Relaxed structures from a DFT study of Ga on Sn's site in free-standing monolayer 1T-SnSe2

They can include metastable forms and reference structures, such as a clean host or a free molecule. Learned potentials proposed many of the starting structures, and made any amorphous part.

A slab (GaSe72Sn35, charge +2, net moment 1 μB), relaxed in HSE06:
108
Lattice="22.9362 0 0 -11.4681 19.8634 0 0 0 19" pbc="T T F"
Se 9.562 14.186 7.709
Se 17.088 1.189 7.75
Se 11.518 17.602 7.829
Se 5.726 1.106 7.939
Se 9.541 1.102 7.917
Se 13.345 1.111 7.882
Se 21.029 1.144 7.932
Se 7.626 4.406 7.925
Se 11.449 4.413 7.9
Se 15.272 4.445 7.893
Se 19.127 4.416 7.946
Se 5.717 7.705 7.928
Se 9.546 7.698 7.898
Se 13.38 7.713 7.91
Se 17.209 7.722 7.941
Se -3.813 11.037 7.944
Se 0.006 11.042 7.949
Se 3.825 11.041 7.927
Se 7.629 10.991 7.873
Se 11.484 10.979 7.865
Se 15.302 11.015 7.919
Se -5.723 14.345 7.93
Se -1.903 14.35 7.94
Se 13.398 14.307 7.867
Se 1.924 14.355 7.926
Se 5.749 14.357 7.88
Se -7.629 17.665 7.945
Se -3.818 17.657 7.938
Se 0.009 17.659 7.925
Se 3.846 17.668 7.889
Se 7.748 17.722 7.901
Se 1.93 1.12 7.98
Se 0.007 4.43 7.987
Se 3.792 4.395 7.976
Se -1.901 7.731 7.961
Se 1.906 7.732 7.958
Ga 11.468 19.818 8.772
Sn 18.899 0.157 9.222
Sn 9.584 16.284 9.165
Sn 15.229 0.011 9.426
Sn 9.552 9.895 9.443
Sn 7.621 13.178 9.409
Sn 11.501 13.153 9.401
Sn -9.501 16.462 9.425
Sn 5.725 16.542 9.448
Sn 3.876 0.012 9.511
Sn 7.659 -0.001 9.497
Sn 11.451 0.003 9.478
Sn 5.736 3.322 9.514
Sn 9.547 3.31 9.481
Sn 13.354 3.323 9.453
Sn -1.91 3.392 9.548
Sn 17.16 3.384 9.453
Sn 3.823 6.638 9.519
Sn 7.639 6.612 9.487
Sn 11.459 6.612 9.473
Sn 15.277 6.635 9.493
Sn -3.827 6.665 9.52
Sn 0.004 6.662 9.545
Sn -5.722 9.934 9.506
Sn -1.906 9.948 9.521
Sn 1.914 9.945 9.513
Sn 5.725 9.916 9.48
Sn 13.387 9.902 9.475
Sn -7.609 13.201 9.477
Sn -3.806 13.237 9.507
Sn 0.005 13.246 9.507
Sn 3.818 13.24 9.482
Sn -5.7 16.533 9.505
Sn -1.9 16.549 9.502
Sn 1.91 16.55 9.483
Sn 1.905 3.358 9.588
Se 7.74 15.503 10.918
Se 11.399 15.483 10.914
Se 5.828 18.794 10.943
Se 19.114 2.123 10.986
Se 11.475 2.205 11.036
Se 15.308 2.196 10.991
Se 9.555 5.513 11.045
Se 13.374 5.507 11.039
Se 7.652 8.837 11.036
Se 11.459 8.83 11.03
Se 13.369 12.145 11.025
Se 5.76 12.166 11.031
Se 9.563 12.158 10.966
Se 3.86 15.469 11.038
Se 1.941 18.765 11.036
Se 3.807 2.184 11.093
Se 7.641 2.199 11.061
Se 5.735 5.518 11.075
Se 17.195 5.512 11.066
Se -1.945 5.567 11.112
Se 1.922 5.569 11.118
Se 15.285 8.83 11.062
Se -3.831 8.852 11.088
Se 0.002 8.856 11.097
Se 3.837 8.856 11.075
Se -5.734 12.137 11.07
Se -1.903 12.151 11.081
Se 1.929 12.159 11.069
Se -7.647 15.415 11.05
Se -3.813 15.444 11.075
Se 0.02 15.459 11.065
Se -5.73 18.735 11.079
Se -1.902 18.759 11.063
Se 11.529 19.641 11.198
Se -0.041 2.567 11.291
Se -9.348 18.535 11.271

A slab (GaSe72Sn35, charge +1), relaxed in HSE06:
108
Lattice="22.9362 0 0 -11.4681 19.8634 0 0 0 19" pbc="T T F"
Se 3.959 4.499 7.664
Se 1.995 1.088 7.783
Se 5.8 1.105 7.783
Se 9.611 1.119 7.838
Se 7.72 4.448 7.815
Se 18.971 4.471 7.786
Se 1.904 7.701 7.84
Se 5.777 7.775 7.84
Se -3.807 17.629 7.85
Se 13.415 1.112 7.911
Se -0.019 4.296 7.891
Se 11.505 4.445 7.895
Se 15.275 4.422 7.924
Se -1.927 7.691 7.885
Se 9.594 7.779 7.907
Se 13.381 7.769 7.938
Se 17.17 7.761 7.913
Se -3.839 11.02 7.926
Se -0.014 11.004 7.888
Se 3.82 11.025 7.892
Se 7.671 11.088 7.949
Se -5.754 14.333 7.941
Se -1.921 14.317 7.89
Se 1.905 14.322 7.901
Se -7.655 17.62 7.936
Se 0.012 17.639 7.868
Se 3.827 17.631 7.933
Se 17.253 1.082 8.001
Se 21.021 1.083 8.022
Se 11.469 11.1 7.994
Se 15.27 11.074 7.967
Se 5.725 14.348 7.959
Se 13.351 14.39 8.023
Se 7.622 17.638 8.022
Se 9.573 14.446 8.08
Se 11.455 17.72 8.117
Ga 0.08 0.103 8.951
Sn 2.163 3.381 9.126
Sn 20.774 3.404 9.249
Sn 5.844 3.326 9.338
Sn 3.964 0.008 9.367
Sn 9.602 3.327 9.421
Sn 0.012 6.607 9.415
Sn 3.868 6.656 9.359
Sn 7.682 6.655 9.415
Sn 19.071 6.662 9.444
Sn 1.91 9.923 9.437
Sn -1.895 16.542 9.43
Sn 0.014 19.849 9.432
Sn -3.745 19.854 9.376
Sn 13.372 3.318 9.49
Sn 17.126 3.292 9.506
Sn 11.478 6.649 9.485
Sn 15.27 6.643 9.489
Sn -1.91 9.925 9.465
Sn 5.739 9.946 9.459
Sn -5.751 9.958 9.507
Sn 9.564 9.966 9.523
Sn 13.371 9.967 9.536
Sn -3.817 13.24 9.483
Sn -0.003 13.229 9.455
Sn 3.81 13.23 9.481
Sn -7.651 13.268 9.547
Sn 1.901 16.537 9.463
Sn -5.696 16.555 9.466
Sn 3.781 19.831 9.508
Sn 7.618 13.25 9.558
Sn 11.447 13.282 9.614
Sn 5.701 16.535 9.556
Sn 13.368 16.559 9.586
Sn 9.474 16.599 9.729
Sn 7.585 19.776 9.661
Se 7.674 2.214 10.945
Se 3.85 2.291 10.855
Se -1.881 5.42 10.948
Se 1.926 5.384 10.875
Se 5.742 5.511 10.915
Se 11.46 2.204 11.012
Se 19.162 2.274 11.042
Se 9.551 5.522 11.002
Se 17.216 5.521 11.023
Se -3.804 8.807 11.043
Se 0.008 8.773 11.002
Se 3.803 8.768 10.987
Se 7.632 8.816 11.027
Se -1.903 12.118 11.031
Se 1.89 12.102 11.021
Se -0.016 15.435 11.015
Se -3.798 15.459 11.025
Se 1.843 18.747 11.037
Se -5.621 18.803 10.976
Se -1.899 18.767 10.982
Se 15.262 2.215 11.078
Se 13.378 5.53 11.052
Se 11.467 8.834 11.078
Se 15.3 8.835 11.074
Se 5.679 12.08 11.066
Se 9.54 12.133 11.132
Se -5.718 12.153 11.08
Se 13.393 12.164 11.126
Se 3.766 15.42 11.066
Se -7.595 15.513 11.104
Se 5.576 18.762 11.131
Se 7.547 15.361 11.167
Se 11.487 15.498 11.194
Se 0.588 0.475 11.267
Se 9.144 18.599 11.336
Se -9.139 18.819 11.26

A slab (GaSe72Sn35, charge +1), relaxed in HSE06:
108
Lattice="22.9362 0 0 -11.4681 19.8634 0 0 0 19" pbc="T T F"
Se 18.98 4.497 7.674
Se 13.331 1.11 7.838
Se 17.139 1.1 7.795
Se 20.939 1.087 7.79
Se 15.223 4.441 7.812
Se 3.957 4.465 7.783
Se 17.168 7.77 7.841
Se 9.523 1.101 7.9
Se 0.017 4.291 7.905
Se 7.658 4.414 7.901
Se 11.436 4.435 7.873
Se -1.901 7.697 7.856
Se 1.921 7.686 7.89
Se 5.759 7.757 7.893
Se 9.555 7.764 7.903
Se 13.35 7.773 7.882
Se -3.813 11.02 7.899
Se 0.013 11.001 7.9
Se 3.832 11.018 7.922
Se 7.661 11.073 7.941
Se 15.274 11.084 7.934
Se -1.901 14.316 7.91
Se 1.919 14.314 7.899
Se 5.749 14.335 7.937
Se -3.823 17.624 7.931
Se -0.009 17.632 7.873
Se 3.808 17.625 7.859
Se 7.652 17.621 7.939
Se 1.917 1.081 8.017
Se 5.682 1.076 7.991
Se 11.47 11.099 7.962
Se -5.717 14.343 7.955
Se 9.583 14.391 8.003
Se -7.617 17.634 8.013
Se 13.368 14.445 8.061
Se 11.481 17.721 8.109
Ga 22.862 0.102 8.953
Sn 20.771 3.375 9.137
Sn 17.093 3.321 9.347
Sn 2.162 3.397 9.257
Sn 18.975 0.003 9.38
Sn 13.335 3.322 9.412
Sn -0.01 6.603 9.431
Sn 3.865 6.659 9.438
Sn 15.255 6.65 9.405
Sn 19.069 6.651 9.371
Sn 1.896 16.538 9.44
Sn -0.013 19.845 9.43
Sn 3.747 19.85 9.386
Sn 5.811 3.288 9.493
Sn 9.565 3.314 9.468
Sn 7.666 6.639 9.458
Sn 11.459 6.645 9.453
Sn -5.737 9.942 9.458
Sn -1.909 9.919 9.453
Sn 1.911 9.921 9.471
Sn 5.752 9.954 9.487
Sn 9.566 9.963 9.499
Sn 13.373 9.962 9.496
Sn -7.617 13.246 9.543
Sn -3.809 13.226 9.487
Sn 0.005 13.226 9.468
Sn 3.819 13.236 9.484
Sn 7.652 13.264 9.528
Sn -1.899 16.533 9.468
Sn 5.698 16.552 9.472
Sn -3.781 19.827 9.499
Sn 11.49 13.278 9.587
Sn -5.7 16.531 9.551
Sn 9.57 16.555 9.576
Sn -9.472 16.595 9.714
Sn -7.585 19.771 9.653
Se 15.258 2.213 10.949
Se 19.086 2.287 10.866
Se -1.926 5.378 10.888
Se 17.188 5.509 10.919
Se 11.473 2.205 11.001
Se 3.783 2.269 11.039
Se 1.89 5.419 10.954
Se 5.728 5.519 11.005
Se 9.559 5.53 11.023
Se 13.378 5.522 10.984
Se -3.806 8.765 10.997
Se -0.005 8.77 11.015
Se 3.813 8.803 11.036
Se 7.642 8.829 11.043
Se 11.466 8.83 11.044
Se 15.297 8.813 11.014
Se -1.89 12.099 11.034
Se 1.909 12.113 11.039
Se 0.016 15.433 11.025
Se 3.802 15.452 11.032
Se -1.845 18.748 11.035
Se 1.897 18.765 10.989
Se 5.623 18.798 10.987
Se 7.678 2.215 11.063
Se -5.684 12.076 11.063
Se 5.725 12.145 11.067
Se 13.393 12.126 11.108
Se 9.546 12.154 11.097
Se -3.768 15.419 11.068
Se 7.602 15.503 11.097
Se -5.575 18.759 11.124
Se -7.548 15.354 11.155
Se 11.451 15.487 11.177
Se 22.349 0.48 11.266
Se -9.145 18.591 11.326
Se 9.148 18.813 11.264

A slab (GaSe72Sn35, charge +1, net moment 2 μB), relaxed in HSE06:
108
Lattice="22.9362 0 0 -11.4681 19.8634 0 0 0 19" pbc="T T F"
Se 18.945 4.496 7.725
Se 2.039 1.035 7.813
Se 5.801 1.116 7.903
Se 9.585 1.104 7.932
Se 13.387 1.106 7.933
Se 17.208 1.097 7.906
Se 21.029 1.083 7.885
Se -0.052 4.403 7.864
Se 3.866 4.439 7.909
Se 7.658 4.425 7.934
Se 11.46 4.422 7.932
Se 15.236 4.426 7.89
Se -1.913 7.725 7.91
Se 1.921 7.723 7.923
Se 5.737 7.728 7.943
Se 9.554 7.737 7.941
Se 13.361 7.742 7.924
Se 17.172 7.764 7.9
Se -3.826 11.037 7.947
Se 0.005 11.034 7.939
Se 3.818 11.034 7.944
Se 7.645 11.043 7.95
Se 11.46 11.048 7.948
Se 15.282 11.049 7.944
Se -1.908 14.338 7.949
Se -3.803 17.649 7.939
Se 3.826 17.645 7.942
Se 0.008 17.651 7.943
Se -5.729 14.335 7.957
Se 1.912 14.34 7.95
Se 5.728 14.345 7.951
Se 13.378 14.341 7.953
Se 9.558 14.363 7.974
Se -7.629 17.633 7.962
Se 7.642 17.639 7.954
Se 11.463 17.605 7.968
Ga 0.085 0.018 8.719
Sn 20.807 3.464 9.138
Sn 3.929 0.017 9.443
Sn 2.029 3.349 9.442
Sn 17.133 3.32 9.421
Sn -3.855 6.683 9.439
Sn 5.784 3.319 9.499
Sn 9.573 3.317 9.503
Sn 13.362 3.318 9.493
Sn 0.011 6.626 9.472
Sn 3.832 6.643 9.509
Sn 7.652 6.631 9.509
Sn 11.461 6.631 9.501
Sn 15.267 6.638 9.467
Sn -5.744 9.948 9.505
Sn -1.907 9.938 9.499
Sn 1.909 9.931 9.503
Sn 5.731 9.936 9.51
Sn 9.553 9.935 9.514
Sn 13.371 9.939 9.506
Sn -7.637 13.233 9.52
Sn -3.812 13.237 9.518
Sn 0.002 13.238 9.513
Sn 3.816 13.234 9.514
Sn 7.629 13.231 9.52
Sn 11.459 13.234 9.526
Sn -5.699 16.537 9.515
Sn -1.897 16.545 9.51
Sn 1.907 16.545 9.512
Sn 5.713 16.539 9.52
Sn 13.403 16.503 9.513
Sn 7.608 19.839 9.489
Sn -3.775 19.858 9.492
Sn 0.008 19.858 9.504
Sn 3.799 19.852 9.492
Sn 9.522 16.535 9.567
Se 19.228 2.26 10.918
Se -1.929 5.425 10.942
Se 15.317 2.219 11.042
Se 17.217 5.508 10.987
Se 3.907 2.157 11.061
Se 7.672 2.204 11.061
Se 11.487 2.208 11.067
Se 5.735 5.513 11.064
Se 9.563 5.525 11.069
Se 13.389 5.524 11.051
Se 1.898 5.572 11.068
Se -3.828 8.809 11.058
Se -0.015 8.807 11.054
Se 3.818 8.827 11.072
Se 7.646 8.831 11.076
Se 11.47 8.832 11.07
Se 15.292 8.823 11.056
Se -5.73 12.135 11.085
Se -1.91 12.129 11.077
Se 1.905 12.128 11.077
Se 5.723 12.13 11.082
Se 9.554 12.142 11.085
Se 13.38 12.146 11.079
Se -7.628 15.448 11.094
Se -3.808 15.442 11.083
Se 0.001 15.444 11.079
Se 3.813 15.447 11.083
Se 7.612 15.423 11.099
Se 11.478 15.469 11.089
Se -5.7 18.755 11.06
Se -1.898 18.759 11.073
Se 1.905 18.763 11.072
Se 5.7 18.782 11.069
Se 0.231 0.062 11.155
Se 9.225 18.616 11.254
Se -9.269 18.671 11.275

A slab (GaSe72Sn35, net moment 1 μB), relaxed in HSE06:
108
Lattice="22.9362 0 0 -11.4681 19.8634 0 0 0 19" pbc="T T F"
Se 5.721 1.107 7.906
Se 9.562 1.101 7.921
Se 13.401 1.096 7.943
Se 3.804 4.408 7.933
Se 7.643 4.412 7.917
Se 11.48 4.407 7.923
Se 15.316 4.4 7.948
Se 5.724 7.726 7.932
Se 9.558 7.725 7.917
Se 13.393 7.72 7.925
Se 17.219 7.711 7.945
Se -3.82 11.032 7.946
Se 7.639 11.045 7.933
Se 11.47 11.041 7.919
Se 15.296 11.034 7.924
Se -5.737 14.344 7.92
Se -1.911 14.345 7.944
Se 9.554 14.367 7.937
Se 13.369 14.358 7.911
Se -7.656 17.661 7.893
Se -3.822 17.659 7.918
Se 0.004 17.654 7.944
Se 1.826 1.079 7.952
Se 17.24 1.096 7.971
Se 21.06 1.081 7.978
Se -0.014 4.415 7.953
Se 19.138 4.385 7.97
Se -1.909 7.72 7.96
Se 1.904 7.727 7.95
Se -0.001 11.036 7.957
Se 3.815 11.039 7.951
Se 1.909 14.345 7.957
Se 5.728 14.351 7.952
Se 3.828 17.655 7.96
Se 7.637 17.666 7.956
Se 11.445 17.741 7.954
Sn 3.768 0.014 9.446
Sn 7.626 0.007 9.472
Sn 11.468 0 9.496
Sn 1.888 3.268 9.499
Sn 5.721 3.31 9.479
Sn 9.554 3.311 9.479
Sn 13.389 3.306 9.497
Sn 17.225 3.297 9.536
Sn -3.806 6.607 9.523
Sn 0.007 6.607 9.519
Sn 3.816 6.607 9.5
Sn 7.642 6.62 9.478
Sn 11.47 6.62 9.475
Sn 15.3 6.616 9.499
Sn -5.734 9.932 9.499
Sn -1.91 9.928 9.516
Sn 1.913 9.927 9.52
Sn 5.734 9.932 9.5
Sn 9.555 9.936 9.477
Sn 13.378 9.935 9.482
Sn -3.831 13.248 9.497
Sn -0.002 13.243 9.521
Sn 3.826 13.243 9.52
Sn 7.652 13.256 9.502
Sn 11.462 13.256 9.484
Sn 15.276 13.257 9.477
Sn -5.756 16.567 9.46
Sn -1.92 16.558 9.496
Sn 1.914 16.553 9.516
Sn 5.747 16.553 9.521
Sn 9.578 16.595 9.506
Sn 13.341 16.595 9.452
Ga -11.464 19.858 9.506
Sn 3.843 19.856 9.522
Sn -1.87 3.268 9.554
Sn 7.701 19.848 9.556
Se 3.832 2.197 11.045
Se 7.642 2.207 11.036
Se 11.465 2.209 11.05
Se 5.742 5.512 11.048
Se 9.56 5.517 11.039
Se 7.654 8.823 11.047
Se 11.47 8.826 11.04
Se 13.379 12.143 11.04
Se 11.482 15.448 11.049
Se -7.666 15.478 11.03
Se -3.846 15.464 11.047
Se -9.592 18.784 11.025
Se -5.768 18.766 11.026
Se 0.022 2.125 11.051
Se 15.29 2.205 11.076
Se 19.122 2.202 11.107
Se -1.901 5.508 11.092
Se 1.915 5.497 11.066
Se 13.379 5.518 11.051
Se 17.204 5.519 11.077
Se -3.827 8.83 11.075
Se -0.001 8.824 11.08
Se 3.828 8.819 11.067
Se 15.288 8.83 11.052
Se -1.924 12.144 11.072
Se 1.91 12.138 11.08
Se 5.743 12.137 11.068
Se 9.564 12.135 11.05
Se -5.749 12.153 11.053
Se -0.012 15.458 11.072
Se 3.823 15.451 11.08
Se 7.661 15.454 11.07
Se -1.931 18.767 11.05
Se 1.906 18.763 11.073
Se 5.745 18.756 11.092
Se 9.639 18.782 11.051

A slab (GaSe72Sn35, net moment 1 μB), relaxed in HSE06:
108
Lattice="22.9362 0 0 -11.4681 19.8634 0 0 0 19" pbc="T T F"
Se 11.483 17.58 7.726
Se 20.946 1.223 7.824
Se 9.529 14.309 7.893
Se 13.409 14.301 7.888
Se 7.636 17.677 7.895
Se 9.538 1.109 8.04
Se 13.369 1.111 8.011
Se 17.173 1.132 7.964
Se 11.451 4.41 8.026
Se 15.29 4.427 8.015
Se 9.532 7.699 8.022
Se 13.377 7.715 8.009
Se 17.212 7.729 8.037
Se -3.819 11.049 8.045
Se 3.81 11.028 8.035
Se 7.62 11.003 7.991
Se 11.463 11 7.957
Se 15.303 11.024 7.992
Se 5.722 14.343 7.971
Se -5.726 14.363 8.025
Se -1.911 14.356 8.039
Se 1.907 14.35 8.021
Se -7.582 17.692 7.986
Se -3.81 17.665 8.037
Se 0.004 17.664 8.025
Se 3.819 17.669 7.986
Se 5.674 1.099 8.107
Se 0.027 4.435 8.098
Se 7.599 4.392 8.078
Se 19.147 4.426 8.057
Se -1.898 7.739 8.069
Se 1.901 7.719 8.091
Se 5.693 7.681 8.07
Se 0 11.041 8.056
Se 1.805 0.986 8.233
Se 3.742 4.334 8.172
Ga 11.197 19.748 8.894
Sn 13.353 16.542 9.339
Sn 19.15 0.034 9.444
Sn 9.576 16.563 9.395
Sn 9.54 9.92 9.549
Sn 13.375 9.926 9.548
Sn 7.646 13.245 9.514
Sn 11.451 13.226 9.459
Sn 15.284 13.234 9.522
Sn 5.751 16.564 9.511
Sn 7.654 0.006 9.612
Sn 11.481 0.007 9.586
Sn 15.314 0.012 9.552
Sn -1.866 3.318 9.646
Sn 9.543 3.314 9.607
Sn 13.38 3.315 9.576
Sn 17.214 3.322 9.568
Sn -3.819 6.635 9.618
Sn 7.623 6.605 9.617
Sn 11.459 6.619 9.579
Sn 15.291 6.622 9.586
Sn -5.735 9.94 9.591
Sn -1.91 9.939 9.622
Sn 1.909 9.934 9.627
Sn 5.722 9.926 9.592
Sn 0.005 13.25 9.602
Sn 3.827 13.249 9.573
Sn -3.817 13.251 9.605
Sn -5.722 16.567 9.594
Sn -1.9 16.562 9.598
Sn 1.926 16.561 9.573
Sn 5.694 3.29 9.688
Sn -0.007 6.622 9.668
Sn 3.792 6.604 9.672
Sn -7.651 19.813 9.706
Sn 1.816 3.272 9.796
Se 9.881 18.869 10.792
Se 11.479 15.447 10.953
Se 7.705 15.5 11.034
Se 11.475 2.21 11.149
Se 15.3 2.208 11.125
Se 19.107 2.158 11.102
Se 13.372 5.523 11.14
Se 7.647 8.836 11.147
Se 11.463 8.847 11.119
Se 15.274 8.844 11.135
Se -5.772 12.179 11.143
Se 5.761 12.172 11.119
Se 9.564 12.152 11.07
Se 13.361 12.169 11.07
Se -7.7 15.529 11.105
Se 3.859 15.47 11.113
Se 1.956 18.768 11.132
Se 5.831 18.766 11.063
Se 7.657 2.2 11.195
Se 5.731 5.514 11.221
Se 9.56 5.525 11.163
Se 17.185 5.516 11.156
Se -1.958 5.558 11.201
Se -3.85 8.867 11.176
Se -0.007 8.856 11.201
Se 3.835 8.861 11.19
Se -1.913 12.156 11.172
Se 1.925 12.163 11.162
Se -3.824 15.455 11.16
Se 0.018 15.463 11.152
Se -5.666 18.74 11.196
Se -1.878 18.765 11.16
Se 3.799 2.14 11.274
Se -0.089 2.298 11.259
Se 1.911 5.566 11.262
Se -9.313 18.39 11.26

A slab (GaSe72Sn35, net moment 1 μB), relaxed in HSE06:
108
Lattice="22.9362 0 0 -11.4681 19.8634 0 0 0 19" pbc="T T F"
Se 20.774 1.247 7.778
Se 9.547 1.1 7.945
Se 13.382 1.097 7.935
Se 17.211 1.103 7.925
Se 11.459 4.415 7.933
Se 15.287 4.416 7.921
Se 19.118 4.409 7.925
Se 9.549 7.729 7.944
Se 13.374 7.732 7.933
Se 17.208 7.726 7.935
Se 15.289 11.046 7.945
Se 5.7 1.093 7.975
Se -0.006 4.406 7.961
Se 3.799 4.387 7.973
Se 7.63 4.409 7.952
Se -1.907 7.721 7.953
Se 1.909 7.717 7.96
Se 5.724 7.719 7.958
Se -3.818 11.035 7.951
Se 0.005 11.031 7.957
Se 3.824 11.034 7.96
Se 7.645 11.047 7.958
Se 11.465 11.051 7.952
Se -1.907 14.343 7.956
Se 1.917 14.343 7.957
Se -5.733 14.352 7.96
Se 5.739 14.351 7.96
Se 9.568 14.381 7.974
Se 13.371 14.381 7.975
Se -7.656 17.662 7.998
Se -3.827 17.652 7.96
Se 0.002 17.652 7.951
Se 3.828 17.655 7.954
Se 7.649 17.666 7.963
Se 1.781 1.018 8.092
Se 11.475 17.815 8.094
Sn 11.466 -0.001 9.505
Sn -1.903 3.302 9.524
Sn 1.88 3.26 9.541
Sn 5.719 3.304 9.526
Sn 9.548 3.311 9.502
Sn 13.375 3.311 9.486
Sn 17.2 3.312 9.476
Sn -3.819 6.624 9.509
Sn 0.002 6.61 9.521
Sn 3.813 6.602 9.523
Sn 7.639 6.619 9.51
Sn 11.464 6.624 9.495
Sn 15.288 6.625 9.486
Sn -5.734 9.935 9.505
Sn -1.908 9.929 9.516
Sn 1.914 9.926 9.523
Sn 5.735 9.931 9.519
Sn 9.555 9.938 9.509
Sn 13.375 9.939 9.502
Sn -7.647 13.249 9.518
Sn -3.821 13.242 9.516
Sn 0.004 13.24 9.519
Sn 3.829 13.242 9.523
Sn 7.657 13.26 9.523
Sn 11.466 13.259 9.526
Sn -5.734 16.553 9.535
Sn -1.91 16.552 9.516
Sn 1.915 16.551 9.516
Sn 5.745 16.556 9.522
Sn 9.584 16.605 9.543
Sn -3.829 19.861 9.518
Sn 3.823 19.858 9.509
Sn 7.658 19.859 9.527
Sn -9.56 16.568 9.572
Sn -7.66 19.859 9.571
Ga -11.24 19.731 9.84
Se -0.057 2.122 11.046
Se 15.292 2.212 11.047
Se 17.198 5.514 11.048
Se 9.601 18.85 11.049
Se 3.82 2.205 11.114
Se 7.647 2.207 11.075
Se 11.47 2.21 11.057
Se 19.092 2.22 11.06
Se -1.918 5.507 11.078
Se 1.899 5.496 11.085
Se 5.733 5.515 11.082
Se 9.559 5.517 11.064
Se 13.383 5.516 11.051
Se -3.825 8.823 11.071
Se -0.002 8.821 11.08
Se 3.822 8.82 11.081
Se 7.648 8.827 11.074
Se 11.469 8.826 11.064
Se 15.289 8.825 11.057
Se -5.732 12.132 11.074
Se -1.91 12.135 11.078
Se 1.914 12.137 11.082
Se 5.741 12.143 11.081
Se 9.559 12.141 11.082
Se 13.38 12.138 11.075
Se -7.633 15.432 11.1
Se -3.814 15.445 11.084
Se 0.004 15.45 11.078
Se 3.827 15.454 11.081
Se 7.657 15.47 11.086
Se 11.468 15.453 11.115
Se -5.713 18.757 11.1
Se -1.904 18.762 11.074
Se 1.915 18.765 11.071
Se 5.739 18.77 11.079
Se -9.481 18.717 11.222

A slab (GaSe72Sn35, charge -1), relaxed in r2SCAN+rVV10:
108
Lattice="22.8928 0 0 -11.4464 19.8258 0 0 0 19" pbc="T T F"
Se 5.707 1.096 7.932
Se 9.534 1.099 7.929
Se 13.358 1.099 7.929
Se 17.185 1.097 7.932
Se -0.001 4.407 7.914
Se 3.803 4.394 7.932
Se 7.626 4.403 7.931
Se 11.446 4.404 7.931
Se 15.266 4.403 7.932
Se 19.09 4.394 7.933
Se -1.906 7.71 7.922
Se 1.906 7.71 7.921
Se 5.719 7.707 7.928
Se 9.537 7.71 7.93
Se 13.356 7.711 7.931
Se 17.173 7.707 7.929
Se -3.815 11.015 7.923
Se 0 11.015 7.921
Se 3.815 11.014 7.921
Se 7.631 11.019 7.926
Se 11.447 11.02 7.929
Se 15.262 11.019 7.928
Se -5.722 14.32 7.921
Se -1.907 14.318 7.921
Se 1.907 14.318 7.92
Se 5.722 14.32 7.919
Se 9.543 14.336 7.929
Se 13.351 14.335 7.93
Se -7.629 17.622 7.912
Se -3.815 17.622 7.921
Se 0 17.623 7.923
Se 3.816 17.622 7.921
Se 7.629 17.623 7.912
Se 1.847 1.067 7.951
Se 21.045 1.068 7.953
Se 11.446 17.694 7.95
Ga 0.001 -0.001 9.5
Sn 3.746 0 9.498
Sn 7.607 0 9.5
Sn 11.446 0 9.5
Sn 15.286 0 9.5
Sn 19.146 0.001 9.501
Sn -1.873 3.245 9.503
Sn 1.873 3.245 9.5
Sn 5.702 3.292 9.503
Sn 9.532 3.301 9.505
Sn 13.361 3.301 9.505
Sn 17.19 3.293 9.504
Sn -3.804 6.588 9.5
Sn 0 6.584 9.496
Sn 3.803 6.588 9.5
Sn 7.624 6.604 9.503
Sn 11.446 6.609 9.504
Sn 15.268 6.605 9.505
Sn -5.723 9.913 9.5
Sn -1.907 9.905 9.496
Sn 1.907 9.905 9.495
Sn 5.723 9.913 9.498
Sn 9.539 9.92 9.502
Sn 13.354 9.921 9.503
Sn -7.642 13.238 9.499
Sn -3.822 13.221 9.496
Sn 0 13.217 9.495
Sn 3.822 13.221 9.494
Sn 7.643 13.238 9.497
Sn 11.446 13.241 9.501
Sn -5.744 16.534 9.495
Sn -1.915 16.525 9.496
Sn 1.914 16.525 9.495
Sn 5.743 16.533 9.494
Sn -9.574 16.58 9.497
Sn 9.572 16.582 9.498
Se 0.001 2.132 11.049
Se -9.598 18.758 11.047
Se 9.599 18.759 11.047
Se 3.818 2.203 11.086
Se 7.63 2.205 11.078
Se 11.446 2.204 11.077
Se 15.263 2.205 11.079
Se 19.075 2.204 11.088
Se -1.904 5.492 11.069
Se 1.904 5.491 11.068
Se 5.724 5.506 11.078
Se 9.539 5.508 11.079
Se 13.353 5.508 11.079
Se 17.168 5.506 11.079
Se -3.815 8.807 11.071
Se 0 8.806 11.068
Se 3.815 8.807 11.07
Se 7.631 8.812 11.075
Se 11.446 8.811 11.078
Se 15.261 8.812 11.077
Se -5.727 12.118 11.071
Se -1.909 12.115 11.069
Se 1.91 12.115 11.068
Se 5.727 12.118 11.069
Se 9.54 12.116 11.076
Se 13.352 12.116 11.076
Se -7.644 15.432 11.066
Se -3.821 15.423 11.068
Se 0 15.422 11.069
Se 3.821 15.423 11.067
Se 7.643 15.431 11.066
Se 11.446 15.419 11.084
Se -5.739 18.729 11.067
Se -1.912 18.726 11.072
Se 1.912 18.726 11.071
Se 5.739 18.729 11.067
